Relaxed structures from a DFT study of the reaction SiH3CH3(g) → SiH2CH3* + H* (dissociative adsorption; SiH2CH3 goes to the Si atom and H to the Ge atom) at the two atoms of one dimer (bare Si and bare Ge) on clean Si0.5Ge0.5(001)-2×1, strained to the lattice of Si (−2.0%)

They can include metastable forms and reference structures, such as a clean host or a free molecule. Learned potentials proposed many of the starting structures, and made any amorphous part.

A slab (CGe56H38Si57), relaxed in r2SCAN+rVV10 with the first 64 atoms held:
152
Lattice="15.3748 0 0 0 15.3748 0 0 0 27.5" pbc="T T F"
H 1.922 0.803 6.033
H 5.766 0.766 6
H 9.609 0.803 6.033
H 13.453 0.766 6
H 1.922 3.04 6.033
H 9.609 3.04 6.033
H 5.766 3.078 6
H 13.453 3.078 6
H 1.922 4.647 6.033
H 5.766 4.647 6.033
H 9.609 4.61 6
H 13.453 4.61 6
H 1.922 6.884 6.033
H 5.766 6.884 6.033
H 9.609 6.921 6
H 13.453 6.921 6
H 1.922 8.453 6
H 5.766 8.453 6
H 9.609 8.453 6
H 13.453 8.491 6.033
H 13.453 10.728 6.033
H 1.922 10.765 6
H 5.766 10.765 6
H 9.609 10.765 6
H 1.922 12.335 6.033
H 5.766 12.335 6.033
H 9.609 12.297 6
H 13.453 12.335 6.033
H 1.922 14.571 6.033
H 5.766 14.571 6.033
H 9.609 14.609 6
H 13.453 14.571 6.033
Si 1.922 1.922 7.018
Ge 5.766 1.922 7.018
Si 9.609 1.922 7.018
Ge 13.453 1.922 7.018
Si 1.922 5.766 7.018
Si 5.766 5.766 7.018
Ge 9.609 5.766 7.018
Ge 13.453 5.766 7.018
Ge 1.922 9.609 7.018
Ge 5.766 9.609 7.018
Ge 9.609 9.609 7.018
Si 13.453 9.609 7.018
Si 1.922 13.453 7.018
Si 5.766 13.453 7.018
Ge 9.609 13.453 7.018
Si 13.453 13.453 7.018
Si 0 1.922 8.424
Ge 3.844 1.922 8.424
Si 7.687 1.922 8.424
Ge 11.531 1.922 8.424
Ge 0 5.766 8.424
Si 3.844 5.766 8.424
Ge 7.687 5.766 8.424
Ge 11.531 5.766 8.424
Ge 0 9.609 8.424
Si 3.844 9.609 8.424
Si 7.687 9.609 8.424
Si 11.531 9.609 8.424
Ge 0 13.453 8.424
Ge 3.844 13.453 8.424
Si 7.687 13.453 8.424
Si 11.531 13.453 8.424
Si 7.667 0.001 9.791
Si 15.318 0.028 9.813
Ge 7.677 3.818 9.835
Si 11.609 3.845 9.824
Ge 15.337 3.814 9.842
Si 3.898 3.868 9.789
Ge 3.829 7.688 9.82
Ge 11.531 7.722 9.844
Si 15.341 7.686 9.825
Ge 3.884 11.501 9.837
Si 7.698 11.528 9.769
Si 11.56 11.531 9.778
Si 15.369 11.533 9.814
Ge 3.832 -0.001 9.871
Ge 7.657 7.714 9.854
Ge 11.545 15.342 9.858
Si 1.847 0.029 11.146
Ge 1.982 3.814 11.145
Si 1.867 7.718 11.141
Si 1.91 11.512 11.117
Si 9.621 11.534 11.08
Ge 9.676 3.813 11.159
Si 9.596 7.739 11.189
Si 9.56 15.359 11.153
Si 13.463 0 11.295
Ge 5.751 3.843 11.32
Si 13.448 3.821 11.302
Ge 13.465 7.71 11.317
Ge 5.843 11.516 11.3
Ge 13.471 11.543 11.27
Ge 5.786 15.366 11.316
Ge 5.728 7.695 11.35
Si 9.59 13.421 12.449
Si 1.917 1.895 12.525
Si 9.595 1.877 12.513
Ge 1.914 5.79 12.533
Ge 9.623 5.799 12.539
Si 1.906 9.63 12.467
Si 9.602 9.668 12.485
Ge 1.906 13.449 12.492
Si 13.428 1.912 12.678
Si 13.487 9.636 12.738
Si 13.493 13.476 12.704
Ge 5.719 1.917 12.815
Ge 13.477 5.738 12.771
Ge 5.759 5.759 12.829
Ge 5.769 9.618 12.837
Ge 5.791 13.433 12.808
Ge 0.024 1.849 14.032
Ge 11.463 2.06 14.049
Si 0.098 9.54 14.001
Si 3.677 9.703 14.033
Ge 11.466 9.742 14.024
Ge 11.467 13.306 13.978
Ge 7.8 1.781 14.099
Si 3.683 1.998 14.083
Si 0.082 5.91 14.108
Si 7.832 9.524 14.084
Si 3.745 13.277 14.077
Si 7.843 13.525 14.057
Si 0.045 13.562 14.066
Ge 3.753 5.641 14.219
Ge 11.481 5.59 14.172
Ge 7.8 5.915 14.159
Si 0.92 3.881 14.827
Si 2.792 7.7 14.817
Si 8.729 11.527 14.82
Si 0.948 11.557 14.778
Ge 10.556 15.352 14.846
Ge 10.563 7.688 14.912
Ge 2.854 15.309 14.883
Ge 8.686 3.837 15.089
Si 0.563 7.759 15.514
Si 8.272 7.777 15.638
Si 8.278 15.293 15.59
Ge 3.166 3.749 15.732
Si 11.063 3.781 15.712
Ge 3.22 11.487 15.659
Ge 11.01 11.544 15.7
Ge 0.47 15.363 15.686
H 5.678 1.885 16.806
H 8.046 3.773 16.887
H 5.949 4.946 16.957
Si 6.737 3.929 17.686
C 5.935 2.262 17.798
H 6.599 1.541 18.275
H 5.013 2.337 18.379
H 7.203 4.453 18.99

A slab (CGe56H38Si57), relaxed in r2SCAN+rVV10 with the first 64 atoms held:
152
Lattice="15.3748 0 0 0 15.3748 0 0 0 27.5" pbc="T T F"
H 1.922 0.803 6.033
H 5.766 0.766 6
H 9.609 0.803 6.033
H 13.453 0.766 6
H 1.922 3.04 6.033
H 9.609 3.04 6.033
H 5.766 3.078 6
H 13.453 3.078 6
H 1.922 4.647 6.033
H 5.766 4.647 6.033
H 9.609 4.61 6
H 13.453 4.61 6
H 1.922 6.884 6.033
H 5.766 6.884 6.033
H 9.609 6.921 6
H 13.453 6.921 6
H 1.922 8.453 6
H 5.766 8.453 6
H 9.609 8.453 6
H 13.453 8.491 6.033
H 13.453 10.728 6.033
H 1.922 10.765 6
H 5.766 10.765 6
H 9.609 10.765 6
H 1.922 12.335 6.033
H 5.766 12.335 6.033
H 9.609 12.297 6
H 13.453 12.335 6.033
H 1.922 14.571 6.033
H 5.766 14.571 6.033
H 9.609 14.609 6
H 13.453 14.571 6.033
Si 1.922 1.922 7.018
Ge 5.766 1.922 7.018
Si 9.609 1.922 7.018
Ge 13.453 1.922 7.018
Si 1.922 5.766 7.018
Si 5.766 5.766 7.018
Ge 9.609 5.766 7.018
Ge 13.453 5.766 7.018
Ge 1.922 9.609 7.018
Ge 5.766 9.609 7.018
Ge 9.609 9.609 7.018
Si 13.453 9.609 7.018
Si 1.922 13.453 7.018
Si 5.766 13.453 7.018
Ge 9.609 13.453 7.018
Si 13.453 13.453 7.018
Si 0 1.922 8.424
Ge 3.844 1.922 8.424
Si 7.687 1.922 8.424
Ge 11.531 1.922 8.424
Ge 0 5.766 8.424
Si 3.844 5.766 8.424
Ge 7.687 5.766 8.424
Ge 11.531 5.766 8.424
Ge 0 9.609 8.424
Si 3.844 9.609 8.424
Si 7.687 9.609 8.424
Si 11.531 9.609 8.424
Ge 0 13.453 8.424
Ge 3.844 13.453 8.424
Si 7.687 13.453 8.424
Si 11.531 13.453 8.424
Si 7.667 0 9.79
Si 15.317 0.029 9.814
Ge 7.678 3.819 9.835
Si 11.61 3.846 9.825
Ge 15.336 3.815 9.843
Si 3.897 3.869 9.788
Ge 3.828 7.688 9.819
Ge 11.532 7.72 9.846
Si 15.341 7.684 9.826
Ge 3.883 11.502 9.836
Si 7.696 11.529 9.769
Si 11.56 11.532 9.777
Si 15.369 11.533 9.814
Ge 7.658 7.713 9.853
Ge 11.549 15.342 9.858
Ge 3.83 15.372 9.87
Si 1.847 0.027 11.147
Ge 1.982 3.814 11.145
Si 1.867 7.713 11.141
Si 1.909 11.51 11.118
Si 9.62 11.537 11.077
Si 9.563 15.356 11.149
Ge 9.677 3.815 11.159
Si 9.596 7.737 11.19
Si 13.464 0.005 11.301
Ge 5.75 3.844 11.317
Si 13.448 3.822 11.307
Ge 5.727 7.696 11.348
Ge 13.465 7.706 11.323
Ge 5.841 11.517 11.298
Ge 13.47 11.546 11.271
Ge 5.784 15.363 11.31
Si 1.919 1.894 12.522
Si 9.603 1.874 12.504
Ge 1.914 5.787 12.539
Ge 9.622 5.799 12.545
Si 1.904 9.625 12.465
Si 9.605 9.67 12.477
Ge 1.903 13.445 12.495
Si 9.589 13.421 12.452
Si 13.43 1.918 12.69
Si 13.489 9.638 12.736
Si 13.492 13.48 12.707
Ge 5.713 1.914 12.802
Ge 13.478 5.734 12.785
Ge 5.755 5.761 12.826
Ge 5.765 9.62 12.832
Ge 5.789 13.433 12.808
Ge 0.036 1.867 14.037
Si 0.1 9.546 13.998
Si 3.674 9.696 14.031
Ge 11.467 9.747 14.018
Ge 11.463 13.311 13.983
Ge 7.797 1.778 14.067
Si 3.686 1.99 14.077
Ge 11.457 2.058 14.059
Si 0.088 5.912 14.123
Si 7.832 9.541 14.067
Si 3.744 13.269 14.078
Si 7.838 13.538 14.06
Si 0.043 13.571 14.071
Ge 3.757 5.632 14.225
Ge 11.476 5.585 14.186
Ge 7.791 5.923 14.16
Si 0.947 3.89 14.849
Si 2.792 7.692 14.818
Si 8.729 11.541 14.817
Si 0.944 11.566 14.777
Ge 10.566 7.692 14.904
Ge 2.858 15.303 14.882
Ge 10.541 15.353 14.855
Ge 8.658 3.83 15.074
Si 0.565 7.768 15.522
Si 8.275 7.8 15.619
Si 8.254 15.312 15.589
Ge 0.475 -0.001 15.688
Ge 3.206 3.734 15.748
Si 11.03 3.777 15.724
Ge 3.214 11.478 15.659
Ge 11.008 11.544 15.7
H 7.767 3.55 16.744
H 6.168 5.289 17.201
Si 7.135 4.392 17.871
H 9.013 5.96 18.109
H 6.433 3.371 18.685
C 8.497 5.264 18.772
H 9.224 4.55 19.163
H 8.086 5.835 19.607

A slab (CGe56H38Si57), relaxed in r2SCAN+rVV10 with the first 64 atoms held:
152
Lattice="15.3748 0 0 0 15.3748 0 0 0 27.5" pbc="T T F"
H 1.922 0.803 6.033
H 5.766 0.766 6
H 9.609 0.803 6.033
H 13.453 0.766 6
H 1.922 3.04 6.033
H 9.609 3.04 6.033
H 5.766 3.078 6
H 13.453 3.078 6
H 1.922 4.647 6.033
H 5.766 4.647 6.033
H 9.609 4.61 6
H 13.453 4.61 6
H 1.922 6.884 6.033
H 5.766 6.884 6.033
H 9.609 6.921 6
H 13.453 6.921 6
H 1.922 8.453 6
H 5.766 8.453 6
H 9.609 8.453 6
H 13.453 8.491 6.033
H 13.453 10.728 6.033
H 1.922 10.765 6
H 5.766 10.765 6
H 9.609 10.765 6
H 1.922 12.335 6.033
H 5.766 12.335 6.033
H 9.609 12.297 6
H 13.453 12.335 6.033
H 1.922 14.571 6.033
H 5.766 14.571 6.033
H 9.609 14.609 6
H 13.453 14.571 6.033
Si 1.922 1.922 7.018
Ge 5.766 1.922 7.018
Si 9.609 1.922 7.018
Ge 13.453 1.922 7.018
Si 1.922 5.766 7.018
Si 5.766 5.766 7.018
Ge 9.609 5.766 7.018
Ge 13.453 5.766 7.018
Ge 1.922 9.609 7.018
Ge 5.766 9.609 7.018
Ge 9.609 9.609 7.018
Si 13.453 9.609 7.018
Si 1.922 13.453 7.018
Si 5.766 13.453 7.018
Ge 9.609 13.453 7.018
Si 13.453 13.453 7.018
Si 0 1.922 8.424
Ge 3.844 1.922 8.424
Si 7.687 1.922 8.424
Ge 11.531 1.922 8.424
Ge 0 5.766 8.424
Si 3.844 5.766 8.424
Ge 7.687 5.766 8.424
Ge 11.531 5.766 8.424
Ge 0 9.609 8.424
Si 3.844 9.609 8.424
Si 7.687 9.609 8.424
Si 11.531 9.609 8.424
Ge 0 13.453 8.424
Ge 3.844 13.453 8.424
Si 7.687 13.453 8.424
Si 11.531 13.453 8.424
Si 7.668 0 9.789
Si 15.318 0.029 9.814
Ge 7.678 3.818 9.835
Si 11.61 3.845 9.825
Ge 15.336 3.815 9.843
Si 3.898 3.868 9.788
Ge 3.827 7.688 9.818
Ge 11.532 7.721 9.846
Si 15.34 7.685 9.825
Ge 3.882 11.501 9.837
Si 7.697 11.528 9.769
Si 11.56 11.531 9.778
Si 15.368 11.533 9.814
Ge 7.657 7.714 9.853
Ge 11.549 15.342 9.858
Ge 3.831 15.373 9.869
Si 1.848 0.027 11.147
Ge 1.982 3.815 11.144
Si 1.866 7.715 11.14
Si 1.908 11.51 11.118
Si 9.621 11.535 11.079
Si 9.563 15.358 11.148
Ge 9.677 3.815 11.16
Si 9.595 7.739 11.189
Si 13.465 0.004 11.3
Ge 5.751 3.843 11.318
Si 13.448 3.822 11.307
Ge 5.725 7.696 11.347
Ge 13.465 7.708 11.322
Ge 5.841 11.515 11.298
Ge 13.47 11.545 11.271
Ge 5.785 15.363 11.311
Si 9.589 13.423 12.448
Si 1.923 1.895 12.521
Si 9.6 1.874 12.508
Ge 1.912 5.788 12.537
Ge 9.62 5.8 12.541
Si 1.903 9.626 12.466
Si 9.601 9.669 12.483
Ge 1.905 13.446 12.493
Si 13.433 1.917 12.689
Si 13.487 9.636 12.738
Si 13.493 13.479 12.706
Ge 5.716 1.913 12.805
Ge 13.48 5.736 12.782
Ge 5.754 5.761 12.824
Ge 5.765 9.619 12.835
Ge 5.787 13.432 12.806
Ge 0.04 1.864 14.035
Si 0.098 9.542 14
Si 3.672 9.695 14.032
Ge 11.465 9.746 14.022
Ge 11.463 13.313 13.979
Ge 7.797 1.776 14.079
Si 3.688 1.99 14.08
Ge 11.461 2.059 14.057
Si 0.088 5.91 14.123
Si 7.829 9.529 14.078
Si 3.744 13.268 14.079
Si 7.839 13.527 14.053
Si 0.045 13.568 14.069
Ge 3.755 5.632 14.221
Ge 11.475 5.599 14.177
Ge 7.791 5.924 14.157
Si 0.949 3.888 14.848
Si 2.79 7.691 14.817
Si 8.727 11.531 14.817
Si 0.944 11.562 14.776
Ge 10.556 7.695 14.913
Ge 2.857 15.303 14.88
Ge 10.542 15.355 14.851
Ge 8.657 3.835 15.074
Si 0.563 7.764 15.525
Si 8.266 7.786 15.635
Si 8.258 15.299 15.586
Ge 3.208 3.736 15.749
Si 11.031 3.787 15.706
Ge 3.213 11.477 15.659
Ge 11.006 11.548 15.698
Ge 0.477 15.371 15.685
H 7.702 3.717 16.711
Si 8.05 3.928 18.201
H 9.887 2.299 18.324
H 8.845 5.173 18.254
H 8.331 1.526 18.666
C 8.928 2.423 18.828
H 6.71 4.129 18.802
H 9.116 2.528 19.899
